Relaxed structures: amorphous As24Si13Ge11.5Te51.5

A learned potential made each cell by melting and quenching, and set its density. DFT then relaxed only the atoms.

A cell of the glass (As20Ge9Si11Te42), relaxed in r2SCAN-D3:
82
Lattice="13.9003 0 0 0 13.9003 0 0 0 13.9003" pbc="T T T"
Te 5.055 12.06 0.311
Ge 4.633 7.676 0.411
As 6.889 1.64 0.539
Si 7.641 3.927 0.62
Si 0.996 1.023 0.759
Te 10.101 4.241 1.063
As 9.054 0.627 1.195
Te 2.85 9.442 1.326
As 6.909 7.369 1.435
Te 13.801 6.767 1.725
As 3.063 1.09 1.946
As 6.194 5.097 2.141
As 8.165 12.433 2.176
Ge 1.123 11.88 2.455
Te 13.179 0.321 2.578
Te 6.019 1.72 3.022
Te 2.347 3.371 3.134
Si 1.462 8.245 3.095
Te 10.407 11.517 3.134
Te 10.537 7.69 3.347
Te 6.196 8.817 3.501
Si 12.541 6.236 3.827
As 2.482 13.467 3.841
Te 4.721 12.152 3.882
Ge 0.141 2.379 4.088
Te 11.842 3.768 4.064
As 7.715 5.158 4.1
Te 8.336 2.61 4.195
Te 0.411 10.222 4.396
Te 2.63 6.715 4.601
Ge 9.924 12.085 5.595
Te 5.591 5.071 5.668
Si 10.002 8.288 5.727
Ge 7.567 8.46 5.714
As 7.641 12.856 5.937
Te 13.577 6.787 6.04
Te 4.192 10.743 6.211
Te 11.043 0.427 6.395
Te 4.428 1.317 6.629
Ge 6.788 10.649 6.662
Te 0.477 1.807 6.767
As 9.713 4.863 6.762
As 10.93 10.215 6.818
Te 1.285 12.981 6.782
As 2.685 3.29 6.873
As 11.145 6.828 7.23
As 6.2 7.044 7.243
Te 6.598 2.675 7.673
Si 8.174 13.019 8.291
Te 2.571 8.368 8.352
Te 8.097 5.908 8.6
Te 10.851 3.566 8.742
As 9.437 9.535 8.724
As 10.511 13.406 8.779
Te 13.772 11.791 8.89
As 7.397 10.863 9.019
Si 2.505 3.532 9.281
As 7.277 0.937 9.596
Si 9.575 1.563 9.596
Te 0.434 4.976 9.74
Te 4.644 4.738 9.841
Ge 1.796 10.349 9.867
As 2.479 1.315 10.071
Te 3.948 11.845 10.251
Si 1.745 7.066 10.369
Te 10.602 10.563 10.832
Ge 0.184 1.218 11.212
Si 3.643 6.347 11.511
Te 11.593 6.512 11.678
Te 0.548 8.872 11.662
Te 5.106 8.346 11.826
Te 10.57 1.988 11.884
Te 4.223 1.579 11.983
Te 7.449 4.934 12.195
Ge 10.003 4.516 12.38
Te 7.162 11.798 12.377
Si 3.608 13.105 12.408
Te 9.798 8.493 12.457
Te 1.015 13.02 12.886
Te 0.416 2.994 13.312
Te 3.444 5.383 13.842
As 9.214 12.386 13.868

A cell of the glass (As18Ge9Si10Te40), relaxed in r2SCAN-D3:
77
Lattice="13.624 0 0 0 13.624 0 0 0 13.624" pbc="T T T"
Te 7.299 2.652 0.064
Te 11.625 3.236 0.405
Te 0.788 13.412 0.437
Te 10.859 0.572 0.531
Te 1.275 5.495 0.947
Ge 3.623 6.62 1.053
Si 6.614 11.768 1.239
Te 8.807 6.277 1.311
Ge 9.257 3.72 1.398
Te 11.507 6.738 1.518
Te 6.905 9.259 1.58
As 3.66 8.974 1.91
Te 4.311 12.517 2.002
Te 0.988 9.258 2.143
Ge 0.745 11.851 2.509
Te 8.205 12.949 2.789
Te 5.095 5.532 2.908
Te 11.823 12.037 3.067
As 12.994 1.848 3.516
Ge 0.978 5.439 3.557
Te 3.273 1.96 3.846
Ge 12.19 5.816 3.925
Si 4.08 7.652 3.894
Te 8.953 3.148 4.046
Si 1.216 3.173 4.338
Ge 11.489 3.503 4.534
As 12.038 9.852 4.589
As 7.169 9.491 4.704
As 6.502 13.532 4.738
As 1.918 7.353 4.809
Te 8.344 7.018 4.872
Te 1.854 12.806 4.86
Si 0.025 0.856 5.625
Te 9.842 10.784 5.716
As 5.246 8.397 5.816
As 4.153 10.602 5.872
Si 6.39 11.474 5.99
Ge 0.087 11.056 6.112
Te 12.391 7.103 6.22
Te 8.305 0.832 6.417
As 0.967 2.762 6.693
Te 4.715 4.467 6.68
Si 9.944 7.047 6.773
Te 2.487 6.052 7.038
Te 12.002 3.235 7.092
Te 12.358 13.054 7.228
As 9.079 5.084 7.725
Ge 9.658 9.194 7.775
Te 1.172 9.458 7.948
Te 7.254 12.441 8.15
As 3.522 10.557 8.269
As 2.523 12.837 8.484
Te 7.292 8.889 8.815
Ge 5.561 5.298 9.002
Si 7.685 6.38 9.19
Te 11.38 10.22 9.435
Te 12.603 5.928 9.641
Si 10.307 4.85 9.755
Te 6.216 2.953 9.865
As 4.312 0.05 10.006
Te 3.664 6.6 10.241
Te 10.103 2.392 10.388
As 1.177 12.26 10.519
As 3.038 2.118 10.568
Te 0.582 1.181 10.805
As 8.77 5.869 11.294
Si 8.084 3.552 11.438
As 10.387 8.877 11.445
As 3.455 12.016 11.571
Te 10.919 12.812 11.691
Te 12.493 7.348 11.982
Te 6.378 9.229 12.377
Te 6.995 12.083 12.42
Te 5.194 6.222 12.597
Te 3.813 2.18 13.056
Te 10.995 10.575 13.406
Si 3.247 13.382 13.5

A cell of the glass (As20Ge9Si10Te41), relaxed in r2SCAN-D3:
80
Lattice="13.7882 0 0 0 13.7882 0 0 0 13.7882" pbc="T T T"
Te 7.616 13.737 0.077
Te 11.535 12.009 0.435
As 2.941 1.973 0.509
Te 1.546 11.856 0.497
As 0.441 2.106 0.557
As 6.316 6.25 0.63
Si 8.615 6.897 0.73
Te 9.792 1.431 0.836
As 8.501 3.647 1.305
Te 8.996 9.322 1.299
Te 0.67 4.61 1.384
As 6.133 2.979 1.643
Ge 3.39 10.376 1.648
Te 12.966 9.979 1.651
Te 2.551 7.926 2.066
As 6.196 0.519 2.205
Te 10.176 6.349 2.659
As 3.003 1.217 2.905
Te 0.36 1.048 2.955
As 11.424 2.842 3.629
Te 3.131 3.777 3.598
As 8.021 0.973 3.75
As 9.232 4.072 3.652
As 3.828 11.742 3.671
Te 9.619 12.717 3.928
As 5.723 3.698 4.029
Te 6.23 6.316 4.007
Te 13.46 6.385 4.342
Te 12 10.294 4.335
Te 6.17 10.844 4.368
Te 1.988 10.577 5.139
Ge 10.842 0.878 5.2
Si 12.355 4.301 5.336
Te 8.683 8.706 5.253
Ge 7.055 0.47 5.902
Ge 12.599 8.263 5.936
Te 4.699 1.399 6.089
Te 12.964 13.437 6.209
Te 0.54 3.095 6.36
Te 3.182 6.673 6.426
Ge 5.876 6.587 6.611
As 6.687 11.949 6.702
Ge 10.387 7.465 6.8
Te 10.448 4.873 6.895
Si 2.683 9.132 7.113
Te 9.198 1.404 7.23
As 7.109 8.687 7.367
As 4.462 12.731 7.554
Te 6.613 4.469 7.926
Te 0.289 9.045 7.933
Te 10.252 11.302 7.85
Ge 1.582 4.697 8.167
Te 12.758 0.83 8.667
As 8.882 7.581 8.787
Te 4.056 10.089 8.881
Te 2.933 2.7 9.327
Ge 7.93 12.842 9.391
Si 11.345 12.774 9.638
Si 4.869 4.235 9.745
Te 13.371 5.446 9.699
Si 9.699 9.622 9.673
Te 5.424 0.053 9.756
As 3.728 6.238 10.325
Te 12.96 11.251 10.794
As 5.825 7.393 10.89
Te 9.703 0.322 11.013
As 11.499 9.146 11.229
Te 7.91 10.624 11.207
Te 6.27 3.272 11.602
Si 0.725 6.293 11.774
Te 1.481 8.719 11.797
Si 6.876 5.668 12.167
Te 9.332 6.308 12.151
As 2.779 5.263 12.483
Ge 10.01 10.274 12.923
Te 3.348 13.555 12.954
Si 5.249 7.999 13.148
Si 3 7.471 13.397
Te 12.706 5.932 13.516
Te 5.401 10.424 13.761

A cell of the glass (As18Ge9Si10Te40), relaxed in r2SCAN-D3:
77
Lattice="13.624 0 0 0 13.624 0 0 0 13.624" pbc="T T T"
Te 4.724 7.692 0.016
Te 1.821 3.309 0.135
Te 8.368 9.069 0.364
Si 1.074 12.007 0.426
Si 4.515 13.618 0.444
Te 12.06 7.044 0.703
As 5.808 1.961 0.803
Si 3.956 9.922 0.78
Te 8.086 0.674 0.871
Te 12.701 2.798 0.956
Te 5.871 11.576 1.019
As 10.984 11.594 0.971
Te 7.047 5.214 1.591
Si 6.708 7.66 1.615
As 13.217 10.738 1.766
Te 9.62 2.769 1.956
Te 2.441 13.615 2.01
As 10.009 9.687 2.324
Te 2.737 9.617 3.025
As 3.181 3.065 3.585
Te 13.483 2.047 3.726
Te 3.387 5.649 3.701
As 10.799 13.047 3.727
As 3.649 11.907 3.821
Te 11.083 5.08 3.907
Te 5.7 2.21 4.049
Te 6.355 8.393 3.953
Te 8.799 11.384 3.989
Ge 6.102 5.608 4.15
As 9.547 1.483 4.286
Si 11.433 2.809 4.977
As 9.254 6.282 5.393
As 1.755 12.218 5.409
Te 12.079 12.793 6.055
Te 2.437 2.821 6.183
As 8.417 4.128 6.257
Ge 5.118 2.527 6.586
Te 2.97 8.14 6.617
Si 2.502 0.302 6.931
Te 8.213 0.212 6.95
Ge 2.083 10.53 7.255
As 11.75 2.723 7.351
Si 10.659 0.608 7.538
Te 6.206 4.775 7.528
Te 10.897 6.518 7.547
Te 6.064 10.28 7.685
Te 4.825 0.279 7.963
As 7.696 8.178 7.999
Te 9.799 9.749 8.206
Te 13.306 9.964 8.238
As 9.935 4.172 8.254
Ge 8.165 11.753 8.664
As 0.964 13.577 8.736
Te 2.963 7.372 9.239
Te 2.888 11.747 9.484
Te 1.484 2.352 9.739
Te 10.935 13.05 9.693
Ge 0.609 8.304 10.061
Ge 7.482 4.637 10.365
Te 12.636 6.254 10.373
Ge 5.426 9.964 10.401
Te 7.1 7.742 10.536
Te 7.603 1.734 10.553
Te 7.268 11.879 11.112
Te 4.975 4.454 11.393
Te 11.431 3.071 11.6
As 3.985 0.302 11.779
Ge 9.912 0.79 11.889
Si 5.569 2.131 12.03
Si 1.932 1.467 12.07
Ge 10.565 7.246 12.057
Te 11.204 10.447 12.179
Te 0.005 13.435 12.286
As 1.353 8.68 12.428
Te 9.438 4.702 12.672
As 2.593 10.793 12.689
Si 12.956 9.214 13.554

A cell of the glass (As20Ge9Si11Te42), relaxed in r2SCAN-D3:
82
Lattice="13.9003 0 0 0 13.9003 0 0 0 13.9003" pbc="T T T"
Te 0.55 7.262 0.5
Te 11.31 13.784 0.713
Te 11.129 2.694 0.845
Si 8.42 7.222 1.118
Te 10.706 6.122 1.395
As 8.086 1.831 1.483
Te 5.47 1.109 1.61
Te 6.716 5.417 1.667
Te 3.964 11.989 1.928
Te 0.411 3.205 2.319
Te 2.585 9.628 2.364
Te 8.218 9.219 2.552
Ge 0.054 5.966 2.871
As 2.839 3.557 3.137
Te 0.173 13.058 3.351
Te 2.718 6.138 3.493
Te 12.636 9.025 3.552
Si 0.666 10.602 3.702
Te 10.235 0.094 4.46
Ge 9.058 7.63 4.558
As 2.385 13.029 4.818
Te 8.713 3.758 5.016
Te 7.866 12.784 5.105
Te 6.479 7.126 5.245
As 6.428 0.998 5.805
Te 2.74 3.216 5.787
Si 1.358 11.094 5.884
Te 13.211 2.108 6.138
Ge 12.145 9.333 6.11
Te 9.6 9.539 6.42
Si 2.467 0.807 6.466
Si 7.502 5.331 6.615
As 11.064 0.81 6.892
Te 2.935 9.449 6.988
Si 9.561 2.634 7.104
Te 13.205 7.08 7.111
As 13.187 11.388 7.061
Te 4.648 13.487 7.182
As 0.698 0.799 8.044
Te 5.671 4.17 7.966
Te 7.574 1.462 8.131
As 4.408 6.489 8.126
As 9.052 6.321 8.215
Ge 1.033 8.46 8.492
As 10.44 4.315 8.608
Te 10.292 12.217 9.082
As 13.397 4.191 9.25
As 13.271 10.12 9.168
Te 6.212 7.865 9.426
Te 1.906 2.898 9.531
Te 6.924 11.698 9.644
Te 2.519 12.721 9.787
Ge 4.795 10.094 9.988
As 3.25 5.616 10.143
Te 8.394 4.704 10.187
As 9.01 10.205 10.187
As 1.724 7.481 10.66
Ge 0.278 11.78 10.741
Te 12.074 13.411 10.799
Si 13.829 5.912 10.873
Te 11.645 7.141 11.094
Te 5.348 1.369 11.32
As 12.878 2.755 11.274
Te 9.173 1.385 11.503
Te 5.051 5.914 12.025
Ge 3.362 13.784 12.052
As 10.668 3.439 12.206
Si 1.964 3.322 12.313
Te 8.223 7.955 12.608
Te 4.842 9.64 12.608
Si 9.087 10.366 12.605
As 13.884 4.516 12.8
Te 0.875 10.968 13.154
Ge 3.444 11.664 13.299
Si 5.364 2.633 13.521
Te 1.64 1.145 13.578
As 3.674 4.306 13.626
Ge 11.998 7.703 13.639
As 7.528 3.651 13.746
Te 7.497 12.072 13.695
Si 8.951 0.234 13.793
Te 11.33 10.319 13.803

A cell of the glass (As18Ge9Si10Te40), relaxed in r2SCAN-D3:
77
Lattice="13.624 0 0 0 13.624 0 0 0 13.624" pbc="T T T"
Te 4.889 12.319 0.374
Te 1.719 1.775 0.489
Te 0.105 5.448 0.526
As 0.566 8.045 0.61
Te 6.506 6.073 1.501
Ge 9.144 13.175 1.521
Te 3.012 8.556 1.668
Te 9.818 10.685 1.682
Ge 12.394 10.916 1.774
As 5.799 2.222 1.912
Ge 6.69 13.532 1.939
As 7.784 3.691 2.013
Te 6.246 9.534 2.336
Te 11.776 2.708 2.365
Te 12.716 8.501 2.685
Te 13.481 12.786 3.431
Te 9.48 7.182 3.513
Te 10.422 0.562 3.632
Te 2.81 4.759 3.63
Te 2.728 12.386 3.694
As 2.38 2 3.929
As 13.495 2.473 4.347
As 6.97 6.675 4.398
Ge 7.472 4.234 4.465
Te 2.543 8.206 4.452
Te 6.198 12.967 4.479
Si 5.713 10.412 4.573
As 0.37 4.885 4.674
As 3.413 10.463 5.433
Te 10.591 10.895 5.574
Ge 4.526 5.487 5.699
Te 5.685 2.999 5.849
As 13.099 11.5 5.792
Te 9.737 4.054 5.907
Si 9.817 6.667 5.917
Te 7.272 9.822 6.545
Te 2.31 1.86 6.556
Te 12.113 7.408 6.671
Si 1.2 4.157 6.802
As 7.589 7.191 6.793
As 12.748 0.039 7.031
Te 10.205 13.042 7.536
Te 2.813 5.768 7.787
As 12.866 3.582 8.012
Ge 8.353 3.674 8.324
Si 12.194 5.785 8.614
Si 0.314 12.967 9.05
As 2.732 12.637 9.083
Te 10.171 1.874 9.367
Te 9.74 9.244 9.374
Te 9.86 5.624 9.513
Te 13.483 10.442 9.461
Te 6.682 6.604 10.224
Te 0.486 3.106 10.258
Te 3.701 9.017 10.312
Te 6.891 13.362 10.349
Te 13.586 6.735 10.514
As 3.322 0.914 10.593
Si 2.1 10.896 10.594
As 13.178 0.67 10.875
Te 10.051 11.498 11.053
Si 8.593 1.3 11.289
Ge 8.47 8.185 11.352
Ge 12 9.892 11.855
Si 5.129 0.32 12.048
Te 7.508 3.468 11.959
Si 1.611 0.286 12.073
As 11.913 5.477 12.182
Te 5.187 6.419 12.549
Te 7.148 10.048 12.515
Ge 4.65 9.146 12.843
As 1.835 11.674 12.838
Te 10.306 0.57 13.012
Te 3.377 3.724 12.987
Si 5.551 2.367 13.151
Te 10.108 7.16 13.19
As 13.022 11.82 13.226
